Relaxed crystal structures

ScFeCo2 (Fm-3m), relaxed in r2SCAN:
{"group": "Fm-3m", "cell": {"a": 5.965}, "sites": [["Sc", "4a", 0, 0, 0], ["Fe", "4b", 0.5, 0.5, 0.5], ["Co", "8c", 0.25, 0.25, 0.25]]}

Y2Fe2Co15 (R-3m), relaxed in r2SCAN:
{"group": "R-3m", "cell": {"a": 8.309, "c": 12.107}, "sites": [["Y", "6c", 0, 0, 0.3468], ["Fe", "6c", 0, 0, 0.098], ["Co", "9d", 0.5, 0, 0.5], ["Co", "18f", 0.2869, 0, 0], ["Co", "18h", 0.1662, 0.8338, 0.1799]]}
